Relaxed point defects in CaMgSe2 (R-3m)

Each is one defect in a periodic cell, named by the atoms that it adds and removes. Nearby atoms may have rearranged, and its site needn't be the most stable one. Unless it was free, the lattice is the bulk crystal's, which may come from another functional.

Mg in place of one Se atom (Ca12Mg13Se23, charge -1, atomic moments summing to 0.3 μB), loosely relaxed in r2SCAN:
48
Lattice="-8.0684 2.3291 -6.5887 -2.0171 -8.152 -6.5887 -10.0854 1.1646 6.5887" pbc="T T T"
Mg -10.099 -3.125 -9.647
Mg -10.043 -5.79 -9.043
Se -5.854 -5.793 -8.361
Se -12.222 -2.189 -8.361
Se -7.94 -2.165 -8.364
Ca -8.128 -4.686 -6.806
Ca -12.037 -4.631 -6.787
Ca -10.083 -1.181 -6.584
Ca -3.998 -4.666 -6.537
Ca -16.183 -4.641 -6.536
Ca -14.173 -1.191 -6.539
Ca -6.039 -1.127 -6.539
Ca -8.087 2.318 -6.507
Se -6.096 -3.519 -4.86
Se -8.092 -6.975 -4.843
Se -4.061 -7.013 -4.753
Se -14.09 -3.529 -4.827
Se -10.089 -3.518 -4.841
Se -12.161 -0.034 -4.809
Se -8.103 -0.018 -4.759
Se -18.184 -3.512 -4.695
Mg -14.02 -5.824 -3.291
Mg -10.068 -5.81 -3.322
Mg -6.086 -5.808 -3.332
Mg -12.114 -2.404 -3.289
Mg -8.075 -2.364 -3.333
Mg -16.109 -2.312 -3.284
Mg -4.06 -2.34 -3.291
Mg -14.191 1.194 -3.289
Mg -10.384 0.99 -3.234
Mg -5.749 0.974 -3.067
Se -12.069 -4.693 -1.763
Se -8.094 -4.669 -1.78
Se -10.133 -1.287 -1.773
Se -5.993 -1.327 -1.772
Se -14.102 -1.152 -1.774
Se -1.996 -1.15 -1.78
Se -16.152 2.382 -1.765
Se -12.233 2.351 -1.775
Ca -8.017 0.048 -0.197
Ca -12.078 0.016 -0.012
Ca -4.047 0.012 0.007
Ca -10.096 -3.54 0.055
Se -10.04 1.193 1.714
Se -12.097 -2.282 1.808
Se -8.086 -2.282 1.761
Se -14.077 1.149 1.808
Mg -10.038 -1.073 3.296

Mg in place of one Se atom (Ca12Mg13Se23, charge -3, atomic moments summing to 0.3 μB), loosely relaxed in r2SCAN:
48
Lattice="-8.0684 2.3291 -6.5887 -2.0171 -8.152 -6.5887 -10.0854 1.1646 6.5887" pbc="T T T"
Ca -10.106 -5.833 -13.033
Mg -10.051 -3.247 -9.65
Mg -10.103 -5.828 -8.829
Se -5.827 -5.762 -8.389
Se -12.227 -2.214 -8.369
Se -7.904 -2.161 -8.388
Ca -11.99 -4.731 -6.817
Ca -8.176 -4.718 -6.828
Ca -16.165 -4.618 -6.557
Ca -10.081 -1.228 -6.602
Ca -14.139 -1.172 -6.539
Se -6.086 -3.512 -4.874
Se -8.09 -6.986 -4.81
Se -4.126 -6.958 -4.846
Se -18.08 -3.451 -4.823
Se -14.053 -3.523 -4.835
Se -10.096 -3.51 -4.811
Se -8.087 -0.094 -4.846
Se -12.112 -0.005 -4.792
Mg -6.08 -5.816 -3.354
Mg -8.079 -2.355 -3.353
Mg -14.03 -5.832 -3.272
Mg -10.067 -5.809 -3.332
Mg -12.099 -2.413 -3.298
Mg -4.079 -2.353 -3.282
Mg -16.102 -2.308 -3.327
Mg -14.193 1.212 -3.298
Mg -10.327 1.03 -3.077
Mg -5.826 1.076 -3.065
Se -12.07 -4.721 -1.751
Se -8.065 -4.652 -1.807
Se -10.17 -1.369 -1.765
Se -6.014 -1.324 -1.781
Se -14.09 -1.145 -1.784
Se -16.178 2.396 -1.752
Se -12.325 2.36 -1.765
Se -2.02 -1.163 -1.747
Ca -8.076 0.139 -0.231
Ca -14.077 -3.485 0.037
Ca -10.069 -3.533 0.036
Ca -16.108 0.035 0.035
Ca -12.048 0.033 -0.012
Ca -4.088 0.039 -0.014
Se -12.09 -2.298 1.822
Se -8.064 -2.254 1.755
Se -14.088 1.162 1.821
Se -10.085 1.166 1.802
Mg -10.05 -1.079 3.318

Se in place of one Ca atom (Ca24Mg25Se51, charge +2), relaxed in r2SCAN:
100
Lattice="-10.0854 -5.8228 6.5887 0 11.6457 6.5887 -10.0854 5.8228 -6.5887" pbc="T T T"
Mg -12.109 4.653 -3.308
Mg -8.062 4.653 -3.3
Mg -10.086 8.159 -3.3
Se -16.133 2.331 -1.777
Se -12.074 2.327 -1.831
Se -8.097 2.325 -1.831
Se -4.041 2.327 -1.776
Se -10.088 5.821 -1.814
Se -14.109 5.852 -1.832
Se -6.061 5.854 -1.833
Se -12.124 9.293 -1.832
Se -8.046 9.291 -1.834
Se -10.091 12.805 -1.776
Ca -16.124 0.004 0.003
Ca -12.109 -0.001 0.001
Ca -8.065 0 -0.001
Se -0.003 0 -0.002
Ca -18.144 3.501 0.004
Ca -14.111 3.498 -0.021
Ca -10.082 3.521 -0.024
Ca -6.068 3.504 -0.024
Ca -2.027 3.506 0.002
Ca -12.078 6.977 -0.023
Ca -8.094 6.972 -0.025
Ca -4.029 6.975 0
Ca -10.085 10.462 -0.026
Ca -6.06 10.492 0
Ca -8.062 13.961 0.001
Se -1.854 1.07 1.647
Se -10.084 15.324 1.648
Se -18.322 1.065 1.651
Se -10.087 1.213 1.746
Se -14.078 8.127 1.747
Se -6.094 8.127 1.744
Se -14.124 1.174 1.789
Se -6.045 1.178 1.785
Se -16.13 4.65 1.789
Se -4.047 4.644 1.785
Se -12.101 4.658 1.775
Se -8.071 4.659 1.778
Se -10.086 8.149 1.777
Se -12.087 11.643 1.784
Se -8.087 11.641 1.784
Mg -10.086 -0.997 3.207
Mg -15.993 9.233 3.208
Mg -4.184 9.23 3.207
Mg -14.12 -1.17 3.299
Mg -6.049 -1.171 3.295
Mg -12.089 2.354 3.298
Mg -8.083 2.353 3.296
Mg -18.158 5.826 3.3
Mg -14.091 5.823 3.297
Mg -10.087 5.822 3.295
Mg -6.082 5.821 3.293
Mg -2.015 5.819 3.291
Mg -12.09 9.292 3.294
Mg -8.085 9.292 3.293
Mg -14.124 12.815 3.295
Mg -6.054 12.814 3.291
Mg -15.993 2.411 3.38
Mg -4.179 2.411 3.382
Mg -10.087 12.649 3.378
Se -12.085 0.002 4.806
Se -8.087 0.001 4.806
Se -14.08 3.516 4.845
Se -10.087 3.495 4.812
Se -6.095 3.517 4.843
Se -16.126 7 4.805
Se -12.102 6.986 4.812
Se -8.072 6.986 4.814
Se -4.042 6.995 4.802
Se -10.087 10.434 4.842
Se -14.128 10.466 4.805
Se -6.048 10.47 4.802
Se -10.088 -3.686 4.948
Se -18.319 10.575 4.944
Se -1.848 10.58 4.942
Ca -10.088 1.183 6.616
Ca -6.057 1.157 6.59
Ca -12.078 4.672 6.615
Ca -8.095 4.668 6.612
Ca -4.031 4.664 6.588
Ca -14.105 8.141 6.615
Ca -10.091 8.124 6.613
Ca -6.063 8.145 6.611
Ca -2.027 8.143 6.589
Ca -4.048 11.641 6.588
Se -10.082 -1.161 8.366
Se -12.127 2.353 8.425
Se -8.048 2.352 8.422
Se -14.112 5.789 8.424
Se -10.084 5.824 8.404
Se -6.064 5.791 8.421
Se -16.131 9.316 8.366
Se -12.075 9.32 8.422
Se -8.1 9.318 8.422
Se -4.04 9.313 8.367
Mg -10.086 3.485 9.889
Mg -12.112 6.991 9.889
Mg -8.061 6.99 9.896

One Se vacancy (Ca25Mg25Se49, charge +2), relaxed in r2SCAN:
99
Lattice="-10.0854 -5.8228 6.5887 0 11.6457 6.5887 -10.0854 5.8228 -6.5887" pbc="T T T"
Ca -10.083 5.823 -6.585
Mg -12.337 4.522 -3.466
Mg -7.827 4.522 -3.463
Mg -10.082 8.428 -3.464
Se -16.131 2.332 -1.786
Se -4.034 2.331 -1.783
Se -12.066 2.393 -1.779
Se -8.097 2.391 -1.778
Se -14.046 5.822 -1.78
Se -6.118 5.821 -1.777
Se -12.062 9.26 -1.778
Se -8.103 9.259 -1.777
Se -10.083 12.808 -1.783
Ca -16.136 0.013 -0.008
Ca -4.029 0.011 -0.005
Ca -18.142 3.487 -0.008
Ca -14.121 3.492 0.005
Ca -6.042 3.49 0.009
Ca -2.022 3.487 -0.006
Ca -10.083 10.49 0.009
Ca -12.089 13.972 -0.005
Ca -8.076 13.972 -0.006
Ca -10.082 3.319 0.135
Ca -12.252 7.077 0.135
Ca -7.911 7.077 0.138
Se -12.075 4.673 1.73
Se -8.089 4.673 1.731
Se -10.083 8.125 1.73
Se -10.082 1.099 1.819
Se -14.124 1.159 1.788
Se -6.04 1.158 1.791
Se -16.142 4.656 1.788
Se -4.02 4.655 1.791
Se -14.174 8.186 1.819
Se -5.989 8.187 1.821
Se -12.102 11.658 1.791
Se -8.063 11.658 1.792
Se -18.204 1.135 1.881
Se -1.961 1.135 1.881
Se -10.082 15.202 1.882
Mg -14.075 -1.172 3.285
Mg -10.083 -1.214 3.304
Mg -6.091 -1.174 3.285
Mg -16.127 2.334 3.298
Mg -12.116 2.313 3.307
Mg -8.05 2.313 3.308
Mg -4.036 2.335 3.299
Mg -14.139 5.818 3.307
Mg -10.082 5.824 3.283
Mg -6.024 5.819 3.309
Mg -18.137 5.863 3.286
Mg -2.023 5.864 3.288
Mg -16.178 9.342 3.304
Mg -12.107 9.339 3.308
Mg -8.057 9.34 3.309
Mg -3.987 9.343 3.306
Mg -14.147 12.779 3.285
Mg -10.081 12.804 3.299
Mg -6.017 12.783 3.288
Se -10.082 -3.501 4.821
Se -12.107 -0.009 4.803
Se -8.057 -0.009 4.802
Se -14.118 3.494 4.792
Se -10.082 3.506 4.763
Se -6.046 3.494 4.791
Se -16.146 6.987 4.804
Se -12.089 6.983 4.763
Se -8.075 6.983 4.763
Se -4.017 6.986 4.804
Se -18.158 10.486 4.821
Se -14.121 10.494 4.803
Se -10.082 10.485 4.791
Se -6.043 10.495 4.804
Se -2.008 10.486 4.822
Ca -10.082 1.211 6.542
Ca -14.078 8.131 6.542
Ca -6.086 8.131 6.542
Ca -14.096 1.162 6.586
Ca -6.067 1.163 6.583
Ca -16.127 4.678 6.586
Ca -12.094 4.662 6.579
Ca -8.069 4.662 6.579
Ca -4.037 4.678 6.585
Ca -10.082 8.148 6.579
Ca -12.111 11.632 6.583
Ca -8.052 11.632 6.585
Se -10.082 -1.078 8.314
Se -16.06 9.275 8.314
Se -4.105 9.274 8.315
Se -12.092 2.34 8.364
Se -8.072 2.339 8.364
Se -14.104 5.825 8.364
Se -10.083 5.824 8.369
Se -6.059 5.825 8.364
Se -12.095 9.307 8.364
Se -8.07 9.307 8.364
Mg -10.083 3.502 9.87
Mg -12.093 6.984 9.871
Mg -8.073 6.984 9.869

One Ca vacancy (Ca24Mg25Se50, charge -2), relaxed in r2SCAN:
99
Lattice="-10.0854 -5.8228 6.5887 0 11.6457 6.5887 -10.0854 5.8228 -6.5887" pbc="T T T"
Mg -12.051 4.686 -3.351
Mg -8.117 4.685 -3.353
Mg -10.085 8.092 -3.353
Se -16.136 2.327 -1.789
Se -12.119 2.332 -1.756
Se -8.049 2.332 -1.756
Se -4.032 2.327 -1.789
Se -14.123 5.805 -1.756
Se -6.045 5.804 -1.756
Se -12.089 9.328 -1.756
Se -8.08 9.328 -1.756
Se -10.084 12.81 -1.789
Se -10.084 5.822 -1.747
Ca -16.233 -0.001 0
Ca -12.112 -0.001 0
Ca -8.056 -0.001 0.001
Ca -3.935 -0.002 0.001
Ca -18.201 3.407 0
Ca -1.966 3.407 0
Ca -14.132 3.485 0.01
Ca -10.083 3.485 0.002
Ca -6.037 3.484 0.011
Ca -16.141 6.976 0
Ca -12.107 6.99 0.002
Ca -8.061 6.989 0.002
Ca -4.027 6.976 0
Ca -14.112 10.489 0.001
Ca -10.085 10.495 0.011
Ca -6.055 10.489 0
Ca -12.052 14.058 0.001
Ca -8.116 14.059 0
Se -18.121 1.181 1.847
Se -14.125 1.153 1.782
Se -10.084 1.155 1.79
Se -6.043 1.153 1.783
Se -2.047 1.18 1.846
Se -16.147 4.656 1.782
Se -12.103 4.655 1.79
Se -8.064 4.656 1.791
Se -4.021 4.656 1.782
Se -14.126 8.155 1.79
Se -10.083 8.153 1.791
Se -6.043 8.155 1.79
Se -12.107 11.656 1.783
Se -8.062 11.655 1.782
Se -10.085 15.101 1.847
Mg -14.118 -1.167 3.295
Mg -10.084 -1.221 3.307
Mg -6.049 -1.167 3.295
Mg -16.183 2.3 3.282
Mg -12.113 2.307 3.294
Mg -8.055 2.307 3.295
Mg -3.984 2.3 3.282
Mg -18.152 5.821 3.295
Mg -14.142 5.821 3.295
Mg -10.084 5.822 3.295
Mg -6.025 5.822 3.295
Mg -2.015 5.821 3.295
Mg -16.183 9.343 3.308
Mg -12.113 9.336 3.295
Mg -8.054 9.336 3.295
Mg -3.985 9.343 3.308
Mg -14.119 12.81 3.295
Mg -6.049 12.809 3.295
Mg -10.083 12.864 3.282
Se -10.083 -3.458 4.743
Se -18.12 10.462 4.743
Se -2.047 10.462 4.743
Se -12.106 -0.012 4.807
Se -8.061 -0.013 4.806
Se -14.125 3.488 4.799
Se -10.084 3.49 4.798
Se -6.042 3.488 4.799
Se -16.147 6.987 4.808
Se -12.103 6.987 4.799
Se -8.064 6.988 4.799
Se -4.021 6.987 4.808
Se -14.125 10.49 4.807
Se -10.084 10.489 4.799
Se -6.043 10.49 4.808
Ca -10.083 1.148 6.578
Ca -12.107 4.653 6.588
Ca -8.061 4.653 6.587
Ca -14.131 8.159 6.579
Ca -10.084 8.158 6.588
Ca -6.036 8.158 6.579
Se -12.088 2.315 8.346
Se -8.079 2.315 8.345
Se -14.122 5.839 8.346
Se -10.084 5.821 8.337
Se -6.045 5.839 8.346
Se -12.118 9.311 8.346
Se -8.049 9.311 8.346
Se -10.083 -1.167 8.378
Se -16.136 9.316 8.378
Se -4.031 9.316 8.379
Mg -10.083 3.55 9.943
Mg -12.05 6.957 9.943
Mg -8.116 6.957 9.94
